Relaxed structures from a DFT study of these cases:
- MoCl5 adsorbed on a full inhibitor layer of ethanol (bound by EtOH → C2H5O* + ½ H2; 6.7 per nm²) on bare TiN(100)
- the reaction MoCl5 → MoCl4* + Cl* at a full inhibitor layer of ethanol (bound by EtOH → C2H5O* + ½ H2; 6.7 per nm²) on bare TiN(100)
- the reaction [C2H5O]* + MoCl5 → Cl* + [C2H5O]MoCl4 at a full inhibitor layer of ethanol (bound by EtOH → C2H5O* + ½ H2; 6.7 per nm²) on bare TiN(100)
- MoCl5 adsorbed on a full inhibitor layer of ethanol (bound by EtOH → C2H5O* + ½ H2; 6.7 per nm²), less one molecule per cell, on bare TiN(100)
- the reaction MoCl5 → MoCl4* + Cl* at a full inhibitor layer of ethanol (bound by EtOH → C2H5O* + ½ H2; 6.7 per nm²), less one molecule per cell, on bare TiN(100)
- the reaction [C2H5O]* + MoCl5 → Cl* + [C2H5O]MoCl4 at a full inhibitor layer of ethanol (bound by EtOH → C2H5O* + ½ H2; 6.7 per nm²), less one molecule per cell, on bare TiN(100)

They can include metastable forms and reference structures, such as a clean host or a free molecule. Learned potentials proposed many of the starting structures, and made any amorphous part.

A slab (C22Cl5H55MoN80O11Ti80, net moment 2.7 μB), relaxed in r2SCAN+rVV10 with the first 80 atoms held:
254
Lattice="13.3585 0 0 0 13.3585 0 0 0 27.5" pbc="T T F"
N 0 0 6
N 6.679 0 6
Ti 4.676 0.668 6
Ti 11.355 0.668 6
N 2.672 1.336 6
N 9.351 1.336 6
Ti 0.668 2.004 6
Ti 7.347 2.004 6
N 5.343 2.672 6
N 12.023 2.672 6
Ti 3.34 3.34 6
Ti 10.019 3.34 6
N 1.336 4.008 6
N 8.015 4.008 6
Ti 6.011 4.676 6
Ti 12.691 4.676 6
N 4.008 5.343 6
N 10.687 5.343 6
Ti 2.004 6.011 6
Ti 8.683 6.011 6
N 0 6.679 6
N 6.679 6.679 6
Ti 4.676 7.347 6
Ti 11.355 7.347 6
N 2.672 8.015 6
N 9.351 8.015 6
Ti 0.668 8.683 6
Ti 7.347 8.683 6
N 5.343 9.351 6
N 12.023 9.351 6
Ti 3.34 10.019 6
Ti 10.019 10.019 6
N 1.336 10.687 6
N 8.015 10.687 6
Ti 6.011 11.355 6
Ti 12.691 11.355 6
N 4.008 12.023 6
N 10.687 12.023 6
Ti 2.004 12.691 6
Ti 8.683 12.691 6
Ti 0 0 8.112
Ti 6.679 0 8.112
N 4.676 0.668 8.112
N 11.355 0.668 8.112
Ti 2.672 1.336 8.112
Ti 9.351 1.336 8.112
N 0.668 2.004 8.112
N 7.347 2.004 8.112
Ti 5.343 2.672 8.112
Ti 12.023 2.672 8.112
N 3.34 3.34 8.112
N 10.019 3.34 8.112
Ti 1.336 4.008 8.112
Ti 8.015 4.008 8.112
N 6.011 4.676 8.112
N 12.691 4.676 8.112
Ti 4.008 5.343 8.112
Ti 10.687 5.343 8.112
N 2.004 6.011 8.112
N 8.683 6.011 8.112
Ti 0 6.679 8.112
Ti 6.679 6.679 8.112
N 4.676 7.347 8.112
N 11.355 7.347 8.112
Ti 2.672 8.015 8.112
Ti 9.351 8.015 8.112
N 0.668 8.683 8.112
N 7.347 8.683 8.112
Ti 5.343 9.351 8.112
Ti 12.023 9.351 8.112
N 3.34 10.019 8.112
N 10.019 10.019 8.112
Ti 1.336 10.687 8.112
Ti 8.015 10.687 8.112
N 6.011 11.355 8.112
N 12.691 11.355 8.112
Ti 4.008 12.023 8.112
Ti 10.687 12.023 8.112
N 2.004 12.691 8.112
N 8.683 12.691 8.112
Ti 4.668 0.638 10.222
Ti 11.364 0.723 10.237
Ti 0.679 1.994 10.243
Ti 7.375 1.999 10.235
Ti 3.324 3.328 10.232
Ti 10.015 3.357 10.243
N 1.328 4.017 10.239
Ti 12.654 4.639 10.234
Ti 6.013 4.709 10.224
Ti 2.04 6.033 10.222
Ti 8.672 5.968 10.23
N 0.001 6.667 10.235
Ti 4.663 7.318 10.217
Ti 11.35 7.359 10.218
N 9.345 8.005 10.233
Ti 0.663 8.684 10.216
Ti 7.345 8.675 10.216
N 5.342 9.349 10.24
N 12.022 9.35 10.24
Ti 3.335 10.013 10.216
Ti 10.022 10.023 10.217
N 1.339 10.701 10.235
N 8.016 10.679 10.246
Ti 12.688 11.334 10.224
Ti 6.027 11.382 10.214
N 10.689 12.037 10.24
Ti 2.025 12.734 10.224
Ti 8.658 12.674 10.221
N 6.68 0.005 10.256
N 2.676 1.341 10.255
N 9.358 1.335 10.266
N 5.347 2.669 10.25
N 12.024 2.676 10.281
N 8.009 3.998 10.262
N 4.007 5.335 10.262
N 10.681 5.347 10.268
N 6.678 6.681 10.26
N 2.671 8.021 10.25
N 4.009 12.016 10.261
N -0.001 13.355 10.253
Ti 5.33 2.666 12.212
Ti 1.348 3.974 12.243
Ti 13.352 6.694 12.202
Ti 9.357 8.038 12.207
Ti 5.343 9.345 12.206
Ti 1.321 10.684 12.212
Ti 10.699 12.001 12.219
Ti 13.35 0.04 12.341
N 4.683 0.671 12.301
N 11.365 0.68 12.299
N 0.681 2.013 12.327
N 7.338 1.996 12.301
N 3.341 3.327 12.317
N 10.024 3.348 12.321
N 5.994 4.666 12.299
N 12.689 4.69 12.334
N 1.985 6.027 12.309
N 8.664 6.021 12.288
N 4.67 7.369 12.302
N 11.36 7.37 12.29
N 0.659 8.688 12.297
N 7.344 8.681 12.293
N 3.333 10.008 12.285
N 10.034 10.014 12.304
N 6.023 11.321 12.277
N 12.688 11.339 12.297
N 2.006 12.689 12.316
N 8.703 12.67 12.28
Ti 9.386 1.333 12.364
Ti 3.999 12.013 12.534
Ti 12.029 2.713 12.589
Ti 7.979 3.976 12.634
Ti 3.988 5.365 12.554
Ti 10.659 5.365 12.566
Ti 6.694 6.681 12.582
Ti 2.664 8.044 12.586
Ti 12.029 9.352 12.62
Ti 8.016 10.659 12.58
Ti 6.708 13.335 12.562
Ti 2.704 1.323 12.692
H 1.421 4.509 14.318
O 10.575 5.674 14.339
O 4.076 11.767 14.324
O 6.713 13.32 14.33
O 7.894 3.947 14.385
O 3.961 5.305 14.351
O 6.682 6.826 14.379
O 2.537 8.07 14.386
O 12.123 9.385 14.407
O 8.152 10.607 14.353
O 2.81 1.291 14.457
O 12.165 2.873 14.542
H 4.412 9.796 14.725
Cl 13.114 13.255 14.74
Cl 9.544 1.176 14.782
H 12.483 4.896 14.822
H 10.728 7.652 14.845
H 1.314 2.813 14.942
C 0.993 3.84 15.088
H 9.131 6.902 15.093
H 6.517 8.717 15.124
C 4.678 10.789 15.131
H 5.768 10.913 15.076
H 10.037 10.877 15.111
H 4.415 3.509 15.206
C 12.854 3.954 15.217
C 10.216 6.743 15.189
H 0.72 7.511 15.154
H 5.679 4.756 15.267
H 2.049 6.337 15.322
H 5.083 7.673 15.315
H 0.486 9.994 15.333
H 6.329 1.647 15.391
C 4.605 4.581 15.369
C 1.796 7.398 15.377
C 6.181 7.699 15.367
C 8.989 11.009 15.418
H 5.11 0.361 15.468
C 6.18 0.564 15.48
C 12.756 10.022 15.504
H 12.452 11.068 15.516
H 8.829 12.073 15.595
C 8.231 4.283 15.713
H 3.272 13.154 15.74
C 2.762 0.756 15.777
H 9.307 4.146 15.811
H 7.992 5.341 15.833
H 1.718 0.572 16.018
H 1.47 4.196 16
Mo 11.651 1.383 16.142
H 12.568 3.911 16.268
H 8.956 9.145 16.492
H 6.447 3.459 16.646
C 10.594 6.47 16.632
H 3.106 10.789 16.605
C 4.193 10.865 16.565
H 4.394 1.908 16.664
C 4.124 4.999 16.744
H 11.672 6.332 16.724
C 8.699 10.193 16.655
C 6.802 0.043 16.758
H 7.867 0.269 16.818
C 3.346 1.665 16.833
H 7.894 2.434 16.759
C 7.528 3.456 16.764
C 6.66 7.332 16.758
H 7.743 7.415 16.842
C 2.104 7.937 16.758
C 12.39 9.385 16.82
H 6.675 12.322 16.834
H 2.772 2.584 16.92
H 3.067 4.784 16.89
H 4.272 6.067 16.889
H 3.178 7.902 16.942
H 12.696 8.34 16.872
H 1.773 8.968 16.869
H 7.639 10.249 16.912
H 10.115 5.573 17.02
H 6.374 6.316 17.027
H 11.314 9.446 16.977
H 4.493 11.801 17.036
H 4.617 10.043 17.146
H 10.312 7.318 17.257
Cl 11.019 12.824 17.346
Cl 0.172 1.715 17.538
H 4.677 4.467 17.52
H 1.606 7.332 17.519
H 6.217 8.014 17.489
H 9.278 10.576 17.496
H 6.308 0.504 17.617
Cl 10.538 2.853 17.591
H 12.871 9.936 17.631
H 7.768 3.876 17.743
H 3.263 1.15 17.793

A slab (C22Cl5H55MoN80O11Ti80, net moment 2.3 μB), relaxed in r2SCAN+rVV10 with the first 80 atoms held:
254
Lattice="13.3585 0 0 0 13.3585 0 0 0 27.5" pbc="T T F"
N 0 0 6
N 6.679 0 6
Ti 4.676 0.668 6
Ti 11.355 0.668 6
N 2.672 1.336 6
N 9.351 1.336 6
Ti 0.668 2.004 6
Ti 7.347 2.004 6
N 5.343 2.672 6
N 12.023 2.672 6
Ti 3.34 3.34 6
Ti 10.019 3.34 6
N 1.336 4.008 6
N 8.015 4.008 6
Ti 6.011 4.676 6
Ti 12.691 4.676 6
N 4.008 5.343 6
N 10.687 5.343 6
Ti 2.004 6.011 6
Ti 8.683 6.011 6
N 0 6.679 6
N 6.679 6.679 6
Ti 4.676 7.347 6
Ti 11.355 7.347 6
N 2.672 8.015 6
N 9.351 8.015 6
Ti 0.668 8.683 6
Ti 7.347 8.683 6
N 5.343 9.351 6
N 12.023 9.351 6
Ti 3.34 10.019 6
Ti 10.019 10.019 6
N 1.336 10.687 6
N 8.015 10.687 6
Ti 6.011 11.355 6
Ti 12.691 11.355 6
N 4.008 12.023 6
N 10.687 12.023 6
Ti 2.004 12.691 6
Ti 8.683 12.691 6
Ti 0 0 8.112
Ti 6.679 0 8.112
N 4.676 0.668 8.112
N 11.355 0.668 8.112
Ti 2.672 1.336 8.112
Ti 9.351 1.336 8.112
N 0.668 2.004 8.112
N 7.347 2.004 8.112
Ti 5.343 2.672 8.112
Ti 12.023 2.672 8.112
N 3.34 3.34 8.112
N 10.019 3.34 8.112
Ti 1.336 4.008 8.112
Ti 8.015 4.008 8.112
N 6.011 4.676 8.112
N 12.691 4.676 8.112
Ti 4.008 5.343 8.112
Ti 10.687 5.343 8.112
N 2.004 6.011 8.112
N 8.683 6.011 8.112
Ti 0 6.679 8.112
Ti 6.679 6.679 8.112
N 4.676 7.347 8.112
N 11.355 7.347 8.112
Ti 2.672 8.015 8.112
Ti 9.351 8.015 8.112
N 0.668 8.683 8.112
N 7.347 8.683 8.112
Ti 5.343 9.351 8.112
Ti 12.023 9.351 8.112
N 3.34 10.019 8.112
N 10.019 10.019 8.112
Ti 1.336 10.687 8.112
Ti 8.015 10.687 8.112
N 6.011 11.355 8.112
N 12.691 11.355 8.112
Ti 4.008 12.023 8.112
Ti 10.687 12.023 8.112
N 2.004 12.691 8.112
N 8.683 12.691 8.112
Ti 4.671 0.64 10.224
Ti 11.353 0.689 10.212
N 9.346 1.332 10.247
Ti 0.669 2.006 10.217
Ti 7.346 2.002 10.232
N 5.346 2.672 10.247
N 12.02 2.67 10.249
Ti 3.343 3.329 10.224
Ti 10.023 3.368 10.221
N 1.333 4.02 10.238
Ti 12.651 4.647 10.212
Ti 6.021 4.71 10.226
Ti 2.042 6.039 10.217
Ti 8.676 5.977 10.228
N 0.003 6.669 10.236
Ti 4.67 7.318 10.222
Ti 11.352 7.363 10.224
N 9.349 8.012 10.245
Ti 0.668 8.684 10.216
Ti 7.351 8.686 10.23
N 5.346 9.351 10.246
Ti 3.341 10.007 10.221
Ti 10.022 10.041 10.232
N 1.334 10.699 10.233
Ti 12.655 11.321 10.217
Ti 6.021 11.389 10.226
Ti 8.664 12.647 10.224
Ti 2.042 12.72 10.211
N 0.002 13.348 10.236
N 6.68 0.005 10.261
N 2.675 1.342 10.254
N 8.012 4.001 10.261
N 4.011 5.336 10.268
N 10.684 5.352 10.264
N 6.683 6.685 10.262
N 2.675 8.019 10.255
N 12.018 9.347 10.256
N 8.013 10.679 10.263
N 4.011 12.015 10.264
N 10.682 12.032 10.269
Ti 13.351 0.017 12.208
Ti 9.357 1.333 12.22
Ti 5.34 2.667 12.22
Ti 1.328 3.991 12.214
Ti 0 6.701 12.204
Ti 9.36 8.025 12.221
Ti 5.341 9.349 12.213
Ti 1.333 10.674 12.205
N 4.668 0.682 12.315
N 11.364 0.69 12.259
N 0.664 2.003 12.292
N 7.346 1.996 12.304
N 3.33 3.327 12.306
N 10.023 3.323 12.302
N 6.021 4.663 12.305
N 12.703 4.678 12.3
N 1.988 6.01 12.322
N 8.684 6.02 12.307
N 4.673 7.361 12.313
N 11.365 7.363 12.315
N 0.67 8.683 12.293
N 7.349 8.685 12.303
N 3.334 10.007 12.305
N 10.028 10.014 12.336
N 6.009 11.339 12.301
N 12.705 11.358 12.304
N 1.985 12.69 12.308
N 8.676 12.692 12.299
Ti 10.695 12.023 12.427
Ti 10.709 5.334 12.545
Ti 3.99 5.351 12.54
Ti 3.988 12.029 12.541
Ti 2.663 1.345 12.582
Ti 12.019 2.653 12.602
Ti 8.009 3.997 12.588
Ti 6.696 6.679 12.586
Ti 2.671 8.023 12.582
Ti 12.033 9.355 12.605
Ti 8.008 10.672 12.649
Ti 6.694 13.353 12.594
O 3.972 11.855 14.346
O 6.644 0.099 14.385
O 2.495 1.28 14.387
O 12.072 2.641 14.375
O 8.076 3.853 14.373
O 4.034 5.145 14.351
O 10.725 5.495 14.351
O 6.662 6.797 14.379
O 2.551 7.964 14.391
O 12.271 9.433 14.4
O 7.972 10.633 14.41
H 4.536 3.177 14.632
Cl 10.806 12.41 14.731
H 10.357 7.462 14.789
H 4.254 9.881 14.816
H 13.236 11.171 14.882
H 0.61 0.709 14.975
H 1.165 3.527 15.003
H 13.354 4.89 14.957
H 0.857 9.68 14.998
C 4.668 4.161 15.125
H 2.004 6.141 15.119
H 1.878 12.819 15.073
C 1.666 0.524 15.242
H 8.582 2.052 15.216
H 5.743 4.379 15.164
C 10.195 6.46 15.225
H 0.735 7.394 15.159
H 4.953 7.525 15.222
C 13.221 10.116 15.192
C 4.477 10.882 15.222
H 4.943 0.724 15.321
H 6.27 1.906 15.252
H 9.826 3.312 15.259
H 9.112 6.298 15.309
C 1.812 7.2 15.317
H 6.36 8.616 15.252
H 5.565 11.001 15.27
C 6.032 0.844 15.41
C 8.754 3.13 15.375
C 6.039 7.57 15.376
C 0.319 4.008 15.513
C 12.517 3.046 15.64
H 10.11 9.73 15.689
C 8.2 10.702 15.793
H 8.744 8.639 16.002
H 8.588 11.697 16.024
H 12.788 2.154 16.214
H 11.687 3.528 16.167
C 9.164 9.622 16.22
H 7.237 10.583 16.309
H 3.016 3.786 16.455
C 4.067 4.066 16.512
H 0.664 4.329 16.499
H 11.949 6.564 16.471
H 2.767 10.881 16.533
C 10.873 6.404 16.578
C 3.851 11.003 16.596
C 1.902 0.873 16.695
C 2.199 7.542 16.74
C 12.883 10.036 16.665
C 6.52 0.406 16.775
C 8.279 3.545 16.751
C 6.402 7.074 16.761
H 7.6 0.543 16.868
H 1.643 1.911 16.907
H 7.216 3.332 16.884
H 8.431 4.615 16.898
H 6.109 6.032 16.885
H 7.476 7.147 16.94
H 3.259 7.337 16.899
H 11.944 10.553 16.864
H 6.292 12.713 16.948
H 2.952 0.724 16.952
H 4.144 5.02 17.035
H 2.012 8.593 16.959
H 12.796 8.998 16.991
H 4.061 11.979 17.035
H 4.59 3.307 17.099
H 10.716 5.435 17.057
H 10.477 7.18 17.236
H 1.296 0.23 17.338
H 9.353 9.689 17.295
H 4.244 10.231 17.262
H 0.306 10.52 17.256
H 1.622 6.936 17.443
H 8.835 3.004 17.52
H 5.89 7.671 17.52
H 6.032 0.995 17.555
Cl 10.644 0.613 17.737
Cl 12.593 3.501 19.089
Mo 11.722 1.448 19.538
Cl 13.251 13.178 19.952
Cl 10.259 1.931 21.188

A slab (C22Cl5H55MoN80O11Ti80, net moment 2.4 μB), relaxed in r2SCAN+rVV10 with the first 80 atoms held:
254
Lattice="13.3585 0 0 0 13.3585 0 0 0 27.5" pbc="T T F"
N 0 0 6
N 6.679 0 6
Ti 4.676 0.668 6
Ti 11.355 0.668 6
N 2.672 1.336 6
N 9.351 1.336 6
Ti 0.668 2.004 6
Ti 7.347 2.004 6
N 5.343 2.672 6
N 12.023 2.672 6
Ti 3.34 3.34 6
Ti 10.019 3.34 6
N 1.336 4.008 6
N 8.015 4.008 6
Ti 6.011 4.676 6
Ti 12.691 4.676 6
N 4.008 5.343 6
N 10.687 5.343 6
Ti 2.004 6.011 6
Ti 8.683 6.011 6
N 0 6.679 6
N 6.679 6.679 6
Ti 4.676 7.347 6
Ti 11.355 7.347 6
N 2.672 8.015 6
N 9.351 8.015 6
Ti 0.668 8.683 6
Ti 7.347 8.683 6
N 5.343 9.351 6
N 12.023 9.351 6
Ti 3.34 10.019 6
Ti 10.019 10.019 6
N 1.336 10.687 6
N 8.015 10.687 6
Ti 6.011 11.355 6
Ti 12.691 11.355 6
N 4.008 12.023 6
N 10.687 12.023 6
Ti 2.004 12.691 6
Ti 8.683 12.691 6
Ti 0 0 8.112
Ti 6.679 0 8.112
N 4.676 0.668 8.112
N 11.355 0.668 8.112
Ti 2.672 1.336 8.112
Ti 9.351 1.336 8.112
N 0.668 2.004 8.112
N 7.347 2.004 8.112
Ti 5.343 2.672 8.112
Ti 12.023 2.672 8.112
N 3.34 3.34 8.112
N 10.019 3.34 8.112
Ti 1.336 4.008 8.112
Ti 8.015 4.008 8.112
N 6.011 4.676 8.112
N 12.691 4.676 8.112
Ti 4.008 5.343 8.112
Ti 10.687 5.343 8.112
N 2.004 6.011 8.112
N 8.683 6.011 8.112
Ti 0 6.679 8.112
Ti 6.679 6.679 8.112
N 4.676 7.347 8.112
N 11.355 7.347 8.112
Ti 2.672 8.015 8.112
Ti 9.351 8.015 8.112
N 0.668 8.683 8.112
N 7.347 8.683 8.112
Ti 5.343 9.351 8.112
Ti 12.023 9.351 8.112
N 3.34 10.019 8.112
N 10.019 10.019 8.112
Ti 1.336 10.687 8.112
Ti 8.015 10.687 8.112
N 6.011 11.355 8.112
N 12.691 11.355 8.112
Ti 4.008 12.023 8.112
Ti 10.687 12.023 8.112
N 2.004 12.691 8.112
N 8.683 12.691 8.112
Ti 4.67 0.64 10.224
Ti 11.353 0.689 10.212
N 9.346 1.332 10.247
Ti 0.669 2.006 10.217
Ti 7.347 2.002 10.232
N 5.346 2.672 10.247
N 12.02 2.67 10.248
Ti 3.343 3.328 10.224
Ti 10.023 3.368 10.221
N 1.333 4.02 10.238
Ti 12.651 4.647 10.211
Ti 6.022 4.71 10.226
Ti 2.043 6.039 10.217
Ti 8.676 5.977 10.228
N 0.003 6.669 10.236
Ti 4.671 7.318 10.222
Ti 11.352 7.364 10.224
N 9.349 8.012 10.245
Ti 0.668 8.684 10.216
Ti 7.351 8.686 10.23
N 5.347 9.351 10.246
Ti 3.342 10.007 10.22
Ti 10.022 10.041 10.232
N 1.334 10.699 10.232
Ti 12.655 11.321 10.216
Ti 6.021 11.388 10.226
Ti 8.664 12.647 10.224
Ti 2.042 12.721 10.211
N 0.002 13.348 10.236
N 6.68 0.005 10.262
N 2.675 1.342 10.254
N 8.012 4.001 10.262
N 4.011 5.335 10.268
N 10.684 5.352 10.263
N 6.683 6.685 10.263
N 2.676 8.02 10.255
N 12.018 9.347 10.256
N 8.013 10.679 10.263
N 4.011 12.016 10.264
N 10.682 12.031 10.269
Ti 13.351 0.017 12.208
Ti 9.357 1.333 12.22
Ti 5.34 2.667 12.22
Ti 1.328 3.991 12.215
Ti 0 6.701 12.204
Ti 9.36 8.025 12.221
Ti 5.342 9.349 12.213
Ti 1.334 10.674 12.205
N 4.668 0.682 12.315
N 11.364 0.69 12.258
N 0.664 2.003 12.292
N 7.346 1.996 12.305
N 3.33 3.327 12.307
N 10.023 3.323 12.302
N 6.021 4.663 12.306
N 12.703 4.678 12.298
N 1.988 6.01 12.322
N 8.684 6.02 12.308
N 4.674 7.361 12.313
N 11.365 7.363 12.315
N 0.67 8.683 12.293
N 7.349 8.685 12.303
N 3.334 10.007 12.305
N 10.027 10.013 12.336
N 6.009 11.339 12.301
N 12.705 11.358 12.304
N 1.985 12.69 12.308
N 8.676 12.692 12.299
Ti 10.695 12.023 12.428
Ti 10.71 5.333 12.544
Ti 3.991 5.35 12.541
Ti 3.988 12.029 12.54
Ti 2.662 1.344 12.585
Ti 12.019 2.654 12.599
Ti 8.01 3.998 12.59
Ti 6.696 6.68 12.587
Ti 2.672 8.024 12.581
Ti 12.033 9.355 12.604
Ti 8.008 10.672 12.65
Ti 6.694 13.353 12.593
O 10.725 5.495 14.349
O 3.974 11.854 14.345
O 6.646 0.099 14.383
O 2.495 1.278 14.388
O 12.073 2.644 14.371
O 8.079 3.854 14.375
O 4.033 5.147 14.351
O 6.662 6.798 14.38
O 2.552 7.966 14.391
O 12.27 9.434 14.399
O 7.971 10.634 14.411
H 4.505 3.175 14.651
Cl 10.808 12.409 14.728
H 10.34 7.459 14.785
H 4.269 9.879 14.803
H 13.352 4.904 14.934
H 13.244 11.169 14.877
H 0.616 0.708 14.995
H 1.173 3.548 14.973
H 0.856 9.673 15
C 4.656 4.162 15.133
H 2.004 6.141 15.111
H 0.732 7.391 15.144
H 1.887 12.82 15.09
H 6.268 1.908 15.246
H 8.578 2.052 15.223
H 5.734 4.365 15.163
C 10.194 6.457 15.226
H 4.951 7.505 15.235
C 13.222 10.115 15.191
C 4.482 10.88 15.217
C 1.674 0.525 15.255
H 4.941 0.726 15.312
H 9.825 3.309 15.268
H 9.113 6.283 15.32
C 1.808 7.199 15.31
H 6.348 8.61 15.264
H 5.57 11.006 15.271
C 6.029 0.846 15.405
C 8.752 3.13 15.381
C 6.038 7.56 15.384
C 0.328 4.026 15.488
C 12.533 3.056 15.629
H 10.11 9.727 15.686
C 8.202 10.703 15.793
H 8.742 8.639 15.999
H 8.593 11.697 16.024
H 12.817 2.169 16.202
H 11.706 3.533 16.165
C 9.164 9.62 16.218
H 7.24 10.586 16.311
H 3.006 3.834 16.478
C 4.063 4.092 16.525
H 0.678 4.35 16.471
H 11.958 6.591 16.454
H 2.767 10.856 16.519
C 10.886 6.411 16.573
C 3.849 10.986 16.589
C 1.922 0.884 16.704
C 2.181 7.537 16.737
C 12.881 10.044 16.664
C 6.513 0.412 16.773
C 8.272 3.549 16.755
C 6.413 7.061 16.765
H 7.591 0.55 16.87
H 1.664 1.924 16.911
H 7.205 3.351 16.877
H 8.439 4.616 16.906
H 6.143 6.012 16.88
H 7.485 7.155 16.943
H 3.241 7.336 16.904
H 11.945 10.567 16.859
H 6.284 12.719 16.947
H 2.974 0.737 16.953
H 4.165 5.05 17.038
H 1.988 8.587 16.958
H 12.786 9.007 16.992
H 4.05 11.96 17.037
H 4.574 3.328 17.116
H 10.751 5.44 17.052
H 10.483 7.18 17.235
H 9.354 9.683 17.293
H 4.244 10.211 17.25
H 0.306 10.525 17.254
H 1.32 0.246 17.356
H 1.602 6.925 17.433
H 6.02 1.002 17.549
H 8.814 2.996 17.525
H 5.889 7.641 17.529
Cl 10.652 0.72 17.703
Cl 12.791 3.403 19.062
Mo 11.779 1.419 19.538
Cl 13.134 12.99 19.907
Cl 10.396 2.001 21.228
